Relaxed point defects in Pd16B3 (C2/c)

Each is one defect in a periodic cell, named by the atoms that it adds and removes. Nearby atoms may have rearranged, and its site needn't be the most stable one. Unless it was free, the lattice is the bulk crystal's, which may come from another functional.

One interstitial S atom (B12Pd64S), relaxed in r2SCAN with the lattice free:
77
Lattice="-8.1438 -4.0805 0.0123 -4.0636 4.0901 -8.0951 8.1431 -12.2399 0.0083" pbc="T T T"
Pd -3.111 -11.247 -8.07
Pd -3.047 -7.157 -8.07
Pd -7.126 -7.122 -8.058
Pd -7.105 -2.981 -8.07
Pd -3.143 -3.045 -8.08
Pd -1.127 -0.983 -8.065
Pd -7.099 1.003 -8.084
Pd -3.056 1.05 -8.035
Pd -5.088 -5.096 -7.885
B -7.23 -4.999 -7.923
Pd -1.006 -7.13 -6.209
B -5.099 -9.196 -6.065
Pd -3.035 -9.19 -6.115
Pd 1.076 -9.181 -6.056
Pd 3.068 -7.173 -6.066
Pd -3.027 -5.092 -6.093
Pd 0.984 -5.094 -6.076
Pd -9.143 -3.064 -6.101
Pd -1.032 -3.039 -6.055
Pd -11.188 -1.014 -6.098
Pd -7.146 -1.016 -6.064
Pd -5.076 1.068 -6.059
Pd -1.009 -11.26 -6.044
Pd -5.086 -7.13 -6.026
Pd -5.085 -3.056 -6.014
B -5.089 -0.99 -6.043
Pd -3.029 -1.004 -6.04
Pd -7.147 -5.097 -5.928
Pd -0.977 -9.191 -4.252
B -0.932 -7.037 -4.21
Pd -0.979 -13.274 -4.055
Pd 1.047 -11.241 -4.078
Pd 3.032 -9.168 -4.073
Pd -3.039 -7.148 -4.078
Pd 1.082 -7.126 -4.068
Pd -0.988 -4.988 -4.07
Pd 1.018 -3.052 -4.086
Pd -3.052 1.012 -4.059
Pd -3.053 -11.132 -4.042
Pd -5.12 -9.165 -4.006
B 5.066 -9.087 -4.047
Pd -5.138 -5.101 -4.042
B -3.115 -5.021 -4.041
B -9.087 -3.157 -4.041
Pd -7.053 -3.067 -4.036
Pd -3.057 -2.986 -4.044
Pd -1.027 -1.104 -4.029
Pd -5.085 -1.014 -3.974
Pd 3.043 -7.125 -2.066
Pd -5.075 -3.087 -2.063
Pd -3.033 -1.039 -2.068
Pd 1.037 -13.405 -1.999
Pd -1 -11.404 -2.014
B 1.184 -11.405 -2.027
Pd 3.186 -11.252 -2.009
Pd 7.119 -11.24 -1.987
S -1.011 -9.181 -2.023
Pd 1.211 -9.217 -2.034
Pd 5.065 -9.177 -1.987
Pd -3.238 -9.122 -2.004
Pd -5.076 -7.087 -2.02
Pd -0.992 -6.948 -2.034
Pd -7.127 -5.05 -2.018
Pd -3.059 -5.074 -1.983
Pd 1.047 -5.09 -2.027
Pd -1.05 -3.057 -2.004
B 1.007 -3.024 -2.012
Pd -1.035 -13.307 -0.031
Pd 3.048 -13.278 0.002
B 5.162 -13.207 -0.012
Pd 5.119 -11.169 0.003
Pd 3.081 -9.24 0.005
B 2.949 -7.214 -0.02
Pd -5.087 -5.187 0.01
Pd -1.012 -5.053 -0.017
B -5.154 -3.156 -0.014
Pd -0.947 -1.023 -0.001
